Relaxed structures from a DFT study of these cases:
- the In-Pt pair (In on Cu's site and Pt on Cu's site) in Cu (Fm-3m); 108-site supercell
- In on Cu's site in Cu (Fm-3m); 108-site supercell
- Pt on Cu's site in Cu (Fm-3m); 108-site supercell

They can include metastable forms, forms that only their symmetry keeps from distorting, and reference structures, such as a clean host or a free molecule. Many lattices were held, and may come from another functional. Learned potentials proposed many of the starting structures, and made any amorphous part.

A supercell with Pt in place of Cu (107 Cu and 1 Pt atoms), relaxed in r2SCAN:
108
Lattice="0 0 10.7158 10.7158 0 0 0 10.7158 0" pbc="T T T"
Cu 0.009 0 0
Cu 3.563 0 0
Pt 7.144 0 0
Cu 1.786 1.79 0
Cu 5.324 1.82 0
Cu 8.964 1.82 0
Cu 0.008 3.58 0
Cu 3.564 3.58 0
Cu 7.144 3.581 0
Cu 1.786 5.358 0
Cu 5.354 5.358 0
Cu 8.934 5.358 0
Cu 0.008 7.136 0
Cu 3.564 7.136 0
Cu 7.144 7.135 0
Cu 1.786 8.926 0
Cu 5.324 8.896 0
Cu 8.964 8.896 0
Cu 1.786 0 1.79
Cu 5.324 0 1.82
Cu 8.964 0 1.82
Cu 0.011 1.793 1.793
Cu 3.561 1.793 1.793
Cu 7.144 1.82 1.82
Cu 1.786 3.577 1.791
Cu 5.351 3.583 1.793
Cu 8.937 3.583 1.793
Cu 0.005 5.358 1.791
Cu 3.567 5.358 1.791
Cu 7.144 5.358 1.79
Cu 1.786 7.139 1.791
Cu 5.351 7.133 1.793
Cu 8.937 7.133 1.793
Cu 0.011 8.922 1.793
Cu 3.561 8.922 1.793
Cu 7.144 8.896 1.82
Cu 0.008 0 3.58
Cu 3.564 0 3.58
Cu 7.144 0 3.581
Cu 1.786 1.791 3.577
Cu 5.351 1.793 3.583
Cu 8.937 1.793 3.583
Cu 0.004 3.576 3.576
Cu 3.568 3.576 3.576
Cu 7.144 3.58 3.58
Cu 1.786 5.358 3.575
Cu 5.353 5.358 3.577
Cu 8.935 5.358 3.577
Cu 0.004 7.14 3.576
Cu 3.568 7.14 3.576
Cu 7.144 7.136 3.58
Cu 1.786 8.925 3.577
Cu 5.351 8.922 3.583
Cu 8.937 8.922 3.583
Cu 1.786 0 5.358
Cu 5.354 0 5.358
Cu 8.934 0 5.358
Cu 0.005 1.791 5.358
Cu 3.567 1.791 5.358
Cu 7.144 1.79 5.358
Cu 1.786 3.575 5.358
Cu 5.353 3.577 5.358
Cu 8.935 3.577 5.358
Cu 0.004 5.358 5.358
Cu 3.568 5.358 5.358
Cu 7.144 5.358 5.358
Cu 1.786 7.14 5.358
Cu 5.353 7.139 5.358
Cu 8.935 7.139 5.358
Cu 0.005 8.925 5.358
Cu 3.567 8.925 5.358
Cu 7.144 8.926 5.358
Cu 0.008 0 7.136
Cu 3.564 0 7.136
Cu 7.144 0 7.135
Cu 1.786 1.791 7.139
Cu 5.351 1.793 7.133
Cu 8.937 1.793 7.133
Cu 0.004 3.576 7.14
Cu 3.568 3.576 7.14
Cu 7.144 3.58 7.136
Cu 1.786 5.358 7.14
Cu 5.353 5.358 7.139
Cu 8.935 5.358 7.139
Cu 0.004 7.14 7.14
Cu 3.568 7.14 7.14
Cu 7.144 7.136 7.136
Cu 1.786 8.925 7.139
Cu 5.351 8.922 7.133
Cu 8.937 8.922 7.133
Cu 1.786 0 8.926
Cu 5.324 0 8.896
Cu 8.964 0 8.896
Cu 0.011 1.793 8.922
Cu 3.561 1.793 8.922
Cu 7.144 1.82 8.896
Cu 1.786 3.577 8.925
Cu 5.351 3.583 8.922
Cu 8.937 3.583 8.922
Cu 0.005 5.358 8.925
Cu 3.567 5.358 8.925
Cu 7.144 5.358 8.926
Cu 1.786 7.139 8.925
Cu 5.351 7.133 8.922
Cu 8.937 7.133 8.922
Cu 0.011 8.922 8.922
Cu 3.561 8.922 8.922
Cu 7.144 8.896 8.896

A supercell with In in place of Cu and Pt in place of Cu (106 Cu, 1 In and 1 Pt atoms), relaxed in r2SCAN:
108
Lattice="0 0 10.7158 10.7158 0 0 0 10.7158 0" pbc="T T T"
Cu 0.044 0.035 0
Cu 3.565 0.002 0
In 7.1 0.044 0
Cu 1.797 1.8 0
Cu 5.28 1.863 0
Cu 8.993 1.857 0
Cu 0.024 3.593 0
Cu 3.551 3.593 0
Cu 7.142 3.578 0
Cu 1.795 5.349 0
Cu 5.344 5.346 0
Cu 8.936 5.35 0
Cu 0.055 7.089 0
Cu 3.551 7.119 0
Cu 7.108 7.1 0
Cu 1.794 8.924 0
Cu 5.287 8.867 0
Pt 8.978 8.882 0
Cu 1.799 0.007 1.798
Cu 0.025 1.809 1.803
Cu 3.556 1.802 1.805
Cu 1.791 3.58 1.799
Cu 5.342 3.588 1.805
Cu 8.944 3.589 1.801
Cu 0.014 5.348 1.801
Cu 7.137 5.345 1.798
Cu 3.564 5.353 1.799
Cu 1.796 7.13 1.801
Cu 5.335 7.119 1.803
Cu 8.939 7.094 1.831
Cu 0.05 8.92 1.831
Cu 3.555 8.916 1.801
Cu 5.283 0.004 1.856
Cu 8.991 0.033 1.866
Cu 7.14 1.861 1.856
Cu 7.11 8.869 1.866
Cu 0.024 0.006 3.599
Cu 3.553 0.002 3.598
Cu 7.139 0.004 3.582
Cu 1.789 1.795 3.584
Cu 5.345 1.799 3.592
Cu 8.943 1.802 3.593
Cu 0.011 3.578 3.584
Cu 3.567 3.577 3.584
Cu 7.141 3.591 3.598
Cu 1.789 5.355 3.582
Cu 5.349 5.355 3.584
Cu 8.936 5.35 3.589
Cu 0.011 7.133 3.589
Cu 3.566 7.133 3.584
Cu 7.138 7.12 3.599
Cu 1.794 8.923 3.589
Cu 5.341 8.917 3.593
Cu 8.939 8.921 3.588
Cu 1.788 0.004 5.358
Cu 5.353 0.002 5.358
Cu 8.934 0.001 5.358
Cu 0.01 1.795 5.358
Cu 3.567 1.793 5.358
Cu 7.142 1.791 5.358
Cu 1.789 3.576 5.358
Cu 5.351 3.577 5.358
Cu 8.938 3.576 5.358
Cu 0.008 5.355 5.358
Cu 3.568 5.355 5.358
Cu 7.14 5.356 5.358
Cu 1.789 7.136 5.358
Cu 5.349 7.134 5.358
Cu 8.935 7.138 5.358
Cu 0.006 8.925 5.358
Cu 3.568 8.922 5.358
Cu 7.143 8.926 5.358
Cu 0.024 0.006 7.117
Cu 3.553 0.002 7.118
Cu 7.139 0.004 7.134
Cu 1.789 1.795 7.132
Cu 5.345 1.799 7.124
Cu 8.943 1.802 7.123
Cu 0.011 3.578 7.132
Cu 3.567 3.577 7.132
Cu 7.141 3.591 7.118
Cu 1.789 5.355 7.134
Cu 5.349 5.355 7.132
Cu 8.936 5.35 7.127
Cu 0.011 7.133 7.127
Cu 3.566 7.133 7.132
Cu 7.138 7.12 7.117
Cu 1.794 8.923 7.127
Cu 5.341 8.917 7.123
Cu 8.939 8.921 7.128
Cu 1.799 0.007 8.918
Cu 5.283 0.004 8.86
Cu 8.991 0.033 8.85
Cu 0.025 1.809 8.913
Cu 3.556 1.802 8.911
Cu 7.14 1.861 8.86
Cu 1.791 3.58 8.917
Cu 5.342 3.588 8.911
Cu 8.944 3.589 8.914
Cu 0.014 5.348 8.915
Cu 7.137 5.345 8.918
Cu 3.564 5.353 8.917
Cu 1.796 7.13 8.915
Cu 5.335 7.119 8.913
Cu 8.939 7.094 8.885
Cu 0.05 8.92 8.885
Cu 3.555 8.916 8.914
Cu 7.11 8.869 8.85

A supercell with In in place of Cu and Pt in place of Cu (106 Cu, 1 In and 1 Pt atoms), relaxed in r2SCAN:
108
Lattice="0 0 10.7158 10.7158 0 0 0 10.7158 0" pbc="T T T"
Pt 3.577 0 0
In 7.135 0 0
Cu 10.711 0 0
Cu 1.755 1.82 0
Cu 8.986 1.847 0
Cu 5.331 1.893 0
Cu 0.01 3.596 0
Cu 3.551 3.6 0
Cu 7.152 3.589 0
Cu 1.781 5.358 0
Cu 5.355 5.358 0
Cu 8.936 5.358 0
Cu 0.01 7.12 0
Cu 3.551 7.116 0
Cu 7.152 7.127 0
Cu 5.331 8.822 0
Cu 1.755 8.895 0
Cu 8.986 8.869 0
Cu 1.755 0 1.82
Cu 8.986 0 1.847
Cu 0.004 1.802 1.802
Cu 3.561 1.828 1.828
Cu 1.779 3.586 1.797
Cu 5.353 3.602 1.807
Cu 8.942 3.59 1.801
Cu 0.004 5.358 1.795
Cu 3.563 5.358 1.796
Cu 7.15 5.358 1.796
Cu 1.779 7.129 1.797
Cu 5.353 7.114 1.807
Cu 8.942 7.125 1.801
Cu 0.004 8.914 1.802
Cu 3.561 8.888 1.828
Cu 5.331 0 1.893
Cu 7.151 1.851 1.851
Cu 7.151 8.865 1.851
Cu 0.01 0 3.596
Cu 3.551 0 3.6
Cu 7.152 0 3.589
Cu 1.779 1.797 3.586
Cu 5.353 1.807 3.602
Cu 8.942 1.801 3.59
Cu 0.004 3.58 3.58
Cu 3.564 3.586 3.586
Cu 7.149 3.594 3.594
Cu 1.78 5.358 3.579
Cu 5.355 5.358 3.585
Cu 8.94 5.358 3.581
Cu 0.004 7.136 3.58
Cu 3.564 7.13 3.586
Cu 7.149 7.121 3.594
Cu 1.779 8.919 3.586
Cu 5.353 8.909 3.602
Cu 8.942 8.915 3.59
Cu 1.781 0 5.358
Cu 5.355 0 5.358
Cu 8.936 0 5.358
Cu 0.004 1.795 5.358
Cu 3.563 1.796 5.358
Cu 7.15 1.796 5.358
Cu 1.78 3.579 5.358
Cu 5.355 3.585 5.358
Cu 8.94 3.581 5.358
Cu 0.004 5.358 5.358
Cu 3.564 5.358 5.358
Cu 7.15 5.358 5.358
Cu 1.78 7.137 5.358
Cu 5.355 7.131 5.358
Cu 8.94 7.135 5.358
Cu 0.004 8.92 5.358
Cu 3.563 8.92 5.358
Cu 7.15 8.919 5.358
Cu 0.01 0 7.12
Cu 3.551 0 7.116
Cu 7.152 0 7.127
Cu 1.779 1.797 7.129
Cu 5.353 1.807 7.114
Cu 8.942 1.801 7.125
Cu 0.004 3.58 7.136
Cu 3.564 3.586 7.13
Cu 7.149 3.594 7.121
Cu 1.78 5.358 7.137
Cu 5.355 5.358 7.131
Cu 8.94 5.358 7.135
Cu 0.004 7.136 7.136
Cu 3.564 7.13 7.13
Cu 7.149 7.121 7.121
Cu 1.779 8.919 7.129
Cu 5.353 8.909 7.114
Cu 8.942 8.915 7.125
Cu 5.331 0 8.822
Cu 1.755 0 8.895
Cu 8.986 0 8.869
Cu 0.004 1.802 8.914
Cu 3.561 1.828 8.888
Cu 7.151 1.851 8.865
Cu 1.779 3.586 8.919
Cu 5.353 3.602 8.909
Cu 8.942 3.59 8.915
Cu 0.004 5.358 8.92
Cu 3.563 5.358 8.92
Cu 7.15 5.358 8.919
Cu 1.779 7.129 8.919
Cu 5.353 7.114 8.909
Cu 8.942 7.125 8.915
Cu 0.004 8.914 8.914
Cu 3.561 8.888 8.888
Cu 7.151 8.865 8.865

A supercell with In in place of Cu and Pt in place of Cu (106 Cu, 1 In and 1 Pt atoms), relaxed in r2SCAN:
108
Lattice="0 0 10.7158 10.7158 0 0 0 10.7158 0" pbc="T T T"
Cu 1.797 1.791 0.009
Cu 5.294 1.848 0.004
Cu 8.987 1.843 0.008
Cu 0.023 3.595 0.011
Cu 3.554 3.596 0.005
Cu 7.137 3.59 0.013
Cu 1.789 5.361 0.005
Cu 5.348 5.365 0.004
Cu 8.935 5.369 0.009
Cu 0.024 7.126 0.005
Cu 3.551 7.123 0.002
Cu 7.139 7.139 0.004
Cu 1.793 8.92 0.004
Cu 5.29 8.862 0.001
Cu 8.992 8.866 0.004
Cu 0.018 10.709 0.013
Cu 3.567 10.711 0.004
In 7.134 10.706 0.009
Cu 0.019 1.796 1.796
Cu 3.56 1.798 1.796
Cu 7.139 1.846 1.844
Cu 1.791 3.582 1.792
Cu 5.343 3.593 1.798
Cu 8.94 3.591 1.796
Cu 0.01 5.363 1.792
Cu 3.565 5.361 1.795
Cu 7.139 5.366 1.792
Cu 1.789 7.137 1.795
Cu 5.341 7.128 1.8
Cu 8.941 7.132 1.796
Cu 0.021 8.915 1.798
Cu 3.556 8.913 1.8
Cu 7.136 8.862 1.848
Cu 1.794 10.711 1.792
Cu 5.29 10.708 1.848
Cu 8.99 10.711 1.844
Cu 1.795 1.792 3.568
Cu 5.339 1.797 3.579
Cu 8.941 1.797 3.576
Cu 0.012 3.584 3.565
Cu 3.566 3.582 3.574
Cu 7.137 3.597 3.578
Cu 1.789 5.36 3.573
Cu 5.348 5.362 3.577
Cu 8.936 5.367 3.568
Cu 0.01 7.138 3.574
Cu 3.565 7.137 3.579
Cu 7.139 7.125 3.59
Cu 1.79 8.92 3.577
Cu 5.342 8.914 3.588
Cu 8.94 8.911 3.579
Cu 0.026 10.709 3.578
Cu 3.554 10.711 3.59
Cu 7.136 10.708 3.565
Cu 0.04 1.793 5.321
Cu 7.112 1.791 5.323
Cu 1.795 3.582 5.349
Cu 8.936 3.612 5.321
Cu 0.01 5.367 5.349
Cu 8.935 10.684 5.323
Cu 3.565 1.793 5.355
Cu 5.342 3.584 5.351
Cu 3.567 5.361 5.353
Cu 7.139 5.366 5.351
Cu 1.789 7.139 5.353
Cu 5.349 7.137 5.356
Cu 8.937 7.137 5.355
Cu 0.012 8.914 5.351
Cu 3.565 8.921 5.356
Cu 7.139 8.917 5.353
Cu 1.794 10.711 5.351
Cu 5.345 10.711 5.353
Cu 1.792 1.793 7.137
Cu 5.339 1.798 7.128
Pt 8.942 1.798 7.131
Cu 0.04 3.612 7.139
Cu 3.564 3.581 7.136
Cu 7.112 3.62 7.127
Cu 1.794 5.366 7.138
Cu 5.345 5.364 7.135
Cu 8.937 5.364 7.137
Cu 0.009 7.136 7.136
Cu 3.566 7.138 7.135
Cu 7.143 7.124 7.124
Cu 1.792 8.917 7.135
Cu 5.341 8.913 7.129
Cu 8.942 8.911 7.128
Cu 0.048 10.684 7.127
Cu 3.552 10.715 7.124
Cu 7.114 10.686 7.142
Cu 3.557 1.799 8.92
Cu 7.1 1.855 8.908
Cu 1.796 3.586 8.931
Cu 5.333 3.599 8.925
Cu 0.014 5.368 8.931
Cu 3.564 5.362 8.926
Cu 7.138 5.37 8.932
Cu 1.79 7.136 8.926
Cu 5.341 7.127 8.92
Cu 8.943 7.129 8.92
Cu 0.028 8.905 8.925
Cu 3.555 8.913 8.92
Cu 7.138 8.857 8.875
Cu 1.798 10.71 8.932
Cu 5.285 10.71 8.875
Cu 8.999 10.672 8.908
Cu 0.048 1.796 8.955
Cu 8.94 3.62 8.955
